Relaxed structures from a DFT study of atomic F adsorbed on fluorinated hexagonal La2O3(0001), with 15.0 F per nm²

They can include metastable forms and reference structures, such as a clean host or a free molecule. Learned potentials proposed many of the starting structures, and made any amorphous part.

A slab (F19La36O45, net moment 1 μB), relaxed in r2SCAN+rVV10 with the first 45 atoms held:
100
Lattice="11.7859 0 0 -5.893 10.2069 0 0 0 28" pbc="T T F"
O 1.963 1.134 5
O 5.891 1.134 5
O 9.82 1.134 5
O -0.001 4.536 5
O 3.927 4.536 5
O 7.856 4.536 5
O -1.966 7.938 5
O 1.963 7.938 5
O 5.891 7.938 5
La -0.001 2.267 5.603
La 3.928 2.267 5.603
La 7.856 2.267 5.603
La -1.965 5.67 5.603
La 1.963 5.67 5.603
La 5.892 5.67 5.603
La -3.93 9.072 5.603
La -0.001 9.072 5.603
La 3.928 9.072 5.603
O 3.926 0 7.106
O 7.855 0 7.106
O 11.784 0 7.106
O 1.962 3.402 7.106
O 5.891 3.402 7.106
O 9.82 3.402 7.106
O -0.002 6.805 7.106
O 3.926 6.805 7.106
O 7.855 6.805 7.106
La 1.96 1.131 8.585
La 5.888 1.131 8.585
La 9.817 1.131 8.585
La -0.005 4.533 8.585
La 3.924 4.533 8.585
La 7.853 4.533 8.585
La -1.969 7.936 8.585
La 1.96 7.936 8.585
La 5.888 7.936 8.585
O -0.004 2.265 9.241
O 3.924 2.265 9.241
O 7.853 2.265 9.241
O -1.968 5.668 9.241
O 1.96 5.668 9.241
O 5.889 5.668 9.241
O -3.933 9.07 9.241
O -0.004 9.07 9.241
O 3.924 9.07 9.241
O 1.994 1.128 10.941
O -2.019 7.906 10.953
O 5.866 7.988 10.959
O 9.729 1.066 11.084
O 5.888 1.268 11.095
O 7.937 4.459 11.138
O -0.029 4.526 11.162
O 3.957 4.523 11.186
O 1.981 7.931 11.182
La 0.055 2.146 11.715
La 7.868 2.224 11.738
La 3.836 2.251 11.686
La -1.932 5.759 11.702
La 5.982 5.793 11.724
La 3.961 9.002 11.712
La -3.921 9.078 11.717
La 1.956 5.654 11.767
La -0.121 9.114 11.788
O 1.727 2.967 13.204
O 4.471 6.809 13.242
O -0.338 7.177 13.203
O -4.052 7.203 13.331
O -2.234 9.967 13.301
O -5.523 10.189 13.304
O 1.053 9.988 13.631
O -1.312 2.605 13.663
F 6.231 4.351 13.676
F 4.398 2.45 14.076
F -2.155 5.13 14.123
F 7.913 2.388 14.235
O 1.968 5.682 14.152
F 3.698 9.402 14.167
La 2.24 1.143 14.746
La -2.103 7.712 14.751
La 5.804 8.155 14.761
La 0.248 4.268 14.9
La 4.036 4.915 14.911
La 1.602 7.935 14.854
La 6.046 1.042 15.389
La 9.804 1.208 15.616
F -3.913 9.088 15.629
La 7.799 4.427 15.663
F 6.033 6.028 15.849
F 0.271 1.986 15.863
F 2.36 3.571 15.928
F -0.096 6.385 15.898
F 3.62 7.091 15.917
F -0.382 8.973 15.857
F 5.656 3.443 16.155
F -1.776 3.593 16.249
F 3.938 0.928 16.324
F 2.083 9.923 16.254
F -3.096 6.376 16.432
F 5.179 9.711 16.434
F 7.869 2.234 16.74

A slab (F19La36O45, net moment 1 μB), relaxed in r2SCAN+rVV10 with the first 45 atoms held:
100
Lattice="11.7859 0 0 -5.893 10.2069 0 0 0 28" pbc="T T F"
O 1.963 1.134 5
O 5.891 1.134 5
O 9.82 1.134 5
O -0.001 4.536 5
O 3.927 4.536 5
O 7.856 4.536 5
O -1.966 7.938 5
O 1.963 7.938 5
O 5.891 7.938 5
La -0.001 2.267 5.603
La 3.928 2.267 5.603
La 7.856 2.267 5.603
La -1.965 5.67 5.603
La 1.963 5.67 5.603
La 5.892 5.67 5.603
La -3.93 9.072 5.603
La -0.001 9.072 5.603
La 3.928 9.072 5.603
O 3.926 0 7.106
O 7.855 0 7.106
O 11.784 0 7.106
O 1.962 3.402 7.106
O 5.891 3.402 7.106
O 9.82 3.402 7.106
O -0.002 6.805 7.106
O 3.926 6.805 7.106
O 7.855 6.805 7.106
La 1.96 1.131 8.585
La 5.888 1.131 8.585
La 9.817 1.131 8.585
La -0.005 4.533 8.585
La 3.924 4.533 8.585
La 7.853 4.533 8.585
La -1.969 7.936 8.585
La 1.96 7.936 8.585
La 5.888 7.936 8.585
O -0.004 2.265 9.241
O 3.924 2.265 9.241
O 7.853 2.265 9.241
O -1.968 5.668 9.241
O 1.96 5.668 9.241
O 5.889 5.668 9.241
O -3.933 9.07 9.241
O -0.004 9.07 9.241
O 3.924 9.07 9.241
O 1.996 1.126 10.94
O -2.019 7.906 10.953
O 5.866 7.989 10.96
O 9.73 1.067 11.085
O 5.888 1.267 11.094
O 7.937 4.458 11.137
O -0.03 4.524 11.163
O 3.956 4.523 11.186
O 1.981 7.929 11.182
La 0.056 2.146 11.713
La 3.835 2.25 11.686
La 7.866 2.224 11.738
La -1.933 5.76 11.701
La 5.981 5.792 11.724
La 3.961 9.002 11.713
La -3.919 9.077 11.716
La 1.956 5.654 11.768
La -0.12 9.113 11.787
O 1.727 2.963 13.206
O 4.471 6.809 13.242
O -0.337 7.175 13.2
O -4.05 7.2 13.329
O -2.233 9.966 13.3
O -5.521 10.189 13.306
O 1.059 9.986 13.629
O -1.304 2.592 13.673
F 6.235 4.346 13.673
F 4.4 2.448 14.076
F -2.149 5.125 14.121
F 7.918 2.386 14.235
O 1.97 5.679 14.152
F 3.704 9.4 14.171
La 2.243 1.142 14.748
La -2.1 7.709 14.75
La 5.806 8.152 14.763
La 0.252 4.264 14.904
La 4.039 4.912 14.909
La 1.607 7.934 14.854
La 6.05 1.041 15.388
La 9.807 1.205 15.622
F -3.909 9.085 15.627
La 7.802 4.425 15.661
F 6.035 6.024 15.847
F 0.276 1.984 15.872
F 2.365 3.568 15.93
F -0.095 6.384 15.896
F 3.623 7.088 15.918
F -0.379 8.971 15.854
F 5.659 3.44 16.154
F 3.944 0.925 16.325
F -1.773 3.592 16.252
F 2.084 9.921 16.255
F -3.095 6.374 16.43
F 5.184 9.707 16.437
F 7.871 2.232 16.741

A slab (F19La36O45, net moment 1 μB), relaxed in r2SCAN+rVV10 with the first 45 atoms held:
100
Lattice="11.7859 0 0 -5.893 10.2069 0 0 0 28" pbc="T T F"
O 1.963 1.134 5
O 5.891 1.134 5
O 9.82 1.134 5
O -0.001 4.536 5
O 3.927 4.536 5
O 7.856 4.536 5
O -1.966 7.938 5
O 1.963 7.938 5
O 5.891 7.938 5
La -0.001 2.267 5.603
La 3.928 2.267 5.603
La 7.856 2.267 5.603
La -1.965 5.67 5.603
La 1.963 5.67 5.603
La 5.892 5.67 5.603
La -3.93 9.072 5.603
La -0.001 9.072 5.603
La 3.928 9.072 5.603
O 3.926 0 7.106
O 7.855 0 7.106
O 11.784 0 7.106
O 1.962 3.402 7.106
O 5.891 3.402 7.106
O 9.82 3.402 7.106
O -0.002 6.805 7.106
O 3.926 6.805 7.106
O 7.855 6.805 7.106
La 1.96 1.131 8.585
La 5.888 1.131 8.585
La 9.817 1.131 8.585
La -0.005 4.533 8.585
La 3.924 4.533 8.585
La 7.853 4.533 8.585
La -1.969 7.936 8.585
La 1.96 7.936 8.585
La 5.888 7.936 8.585
O -0.004 2.265 9.241
O 3.924 2.265 9.241
O 7.853 2.265 9.241
O -1.968 5.668 9.241
O 1.96 5.668 9.241
O 5.889 5.668 9.241
O -3.933 9.07 9.241
O -0.004 9.07 9.241
O 3.924 9.07 9.241
O 1.999 1.121 10.94
O -2.022 7.908 10.953
O 5.865 7.99 10.962
O 9.729 1.068 11.085
O 5.889 1.266 11.096
O 7.939 4.458 11.136
O -0.03 4.524 11.168
O 3.957 4.522 11.186
O 1.983 7.93 11.183
La 0.059 2.147 11.715
La 7.865 2.224 11.737
La 3.834 2.251 11.687
La -1.933 5.76 11.701
La 5.982 5.792 11.722
La 3.96 9.006 11.714
La -3.919 9.076 11.716
La 1.955 5.654 11.77
La -0.119 9.112 11.789
O 1.741 2.959 13.206
O 4.473 6.801 13.245
O -0.336 7.173 13.197
O -4.051 7.197 13.328
O -2.236 9.954 13.306
O -5.527 10.192 13.305
O 1.06 9.976 13.633
O -1.273 2.549 13.696
F 6.238 4.334 13.665
F 4.406 2.434 14.077
F -2.146 5.11 14.115
F 7.926 2.375 14.235
O 1.969 5.671 14.153
F 3.708 9.389 14.175
La -2.098 7.704 14.749
La 2.251 1.139 14.756
La 5.805 8.136 14.769
La 0.253 4.247 14.905
La 4.039 4.9 14.903
La 1.608 7.924 14.857
La 6.058 1.031 15.394
La 9.817 1.196 15.631
F -3.911 9.08 15.626
La 7.807 4.413 15.656
F 6.036 6.01 15.844
F 0.288 1.971 15.895
F 2.371 3.558 15.931
F -0.098 6.373 15.891
F 3.625 7.076 15.919
F -0.377 8.961 15.858
F 5.664 3.432 16.149
F 3.95 0.918 16.331
F -1.77 3.586 16.258
F 2.087 9.91 16.259
F -3.098 6.366 16.424
F 5.188 9.69 16.441
F 7.874 2.224 16.742

A slab (F19La36O45, net moment 1 μB), relaxed in r2SCAN+rVV10 with the first 45 atoms held:
100
Lattice="11.7859 0 0 -5.893 10.2069 0 0 0 28" pbc="T T F"
O 1.963 1.134 5
O 5.891 1.134 5
O 9.82 1.134 5
O -0.001 4.536 5
O 3.927 4.536 5
O 7.856 4.536 5
O -1.966 7.938 5
O 1.963 7.938 5
O 5.891 7.938 5
La -0.001 2.267 5.603
La 3.928 2.267 5.603
La 7.856 2.267 5.603
La -1.965 5.67 5.603
La 1.963 5.67 5.603
La 5.892 5.67 5.603
La -3.93 9.072 5.603
La -0.001 9.072 5.603
La 3.928 9.072 5.603
O 3.926 0 7.106
O 7.855 0 7.106
O 11.784 0 7.106
O 1.962 3.402 7.106
O 5.891 3.402 7.106
O 9.82 3.402 7.106
O -0.002 6.805 7.106
O 3.926 6.805 7.106
O 7.855 6.805 7.106
La 1.96 1.131 8.585
La 5.888 1.131 8.585
La 9.817 1.131 8.585
La -0.005 4.533 8.585
La 3.924 4.533 8.585
La 7.853 4.533 8.585
La -1.969 7.936 8.585
La 1.96 7.936 8.585
La 5.888 7.936 8.585
O -0.004 2.265 9.241
O 3.924 2.265 9.241
O 7.853 2.265 9.241
O -1.968 5.668 9.241
O 1.96 5.668 9.241
O 5.889 5.668 9.241
O -3.933 9.07 9.241
O -0.004 9.07 9.241
O 3.924 9.07 9.241
O 1.993 1.127 10.941
O -2.019 7.905 10.954
O 5.866 7.988 10.959
O 9.73 1.066 11.084
O 5.887 1.268 11.093
O 7.937 4.459 11.138
O -0.029 4.527 11.161
O 3.957 4.523 11.185
O 1.98 7.93 11.183
La 0.054 2.147 11.715
La 7.868 2.224 11.738
La 3.835 2.25 11.686
La -1.932 5.758 11.702
La 5.981 5.793 11.724
La 3.961 9.002 11.711
La -3.921 9.077 11.717
La 1.957 5.654 11.766
La -0.122 9.114 11.788
O 1.726 2.967 13.202
O 4.47 6.809 13.242
O -0.338 7.177 13.203
O -4.054 7.205 13.332
O -2.234 9.968 13.3
O -5.524 10.189 13.305
O 1.057 9.993 13.627
O -1.32 2.616 13.653
F 6.233 4.354 13.679
F 4.398 2.452 14.075
F -2.155 5.135 14.126
F 7.912 2.391 14.234
O 1.968 5.682 14.152
F 3.699 9.399 14.168
La 2.241 1.144 14.745
La -2.103 7.712 14.752
La 5.805 8.154 14.762
La 0.247 4.27 14.898
La 4.036 4.915 14.911
La 1.604 7.935 14.853
La 6.047 1.043 15.387
La 9.803 1.209 15.61
F -3.912 9.089 15.628
La 7.798 4.429 15.665
F 0.268 1.988 15.856
F 2.36 3.57 15.928
F 6.031 6.029 15.852
F -0.094 6.387 15.898
F 3.618 7.09 15.918
F -0.379 8.973 15.853
F 5.656 3.443 16.156
F -1.776 3.593 16.246
F 3.94 0.928 16.323
F 2.084 9.924 16.252
F -3.097 6.377 16.434
F 5.18 9.715 16.431
F 7.871 2.234 16.738
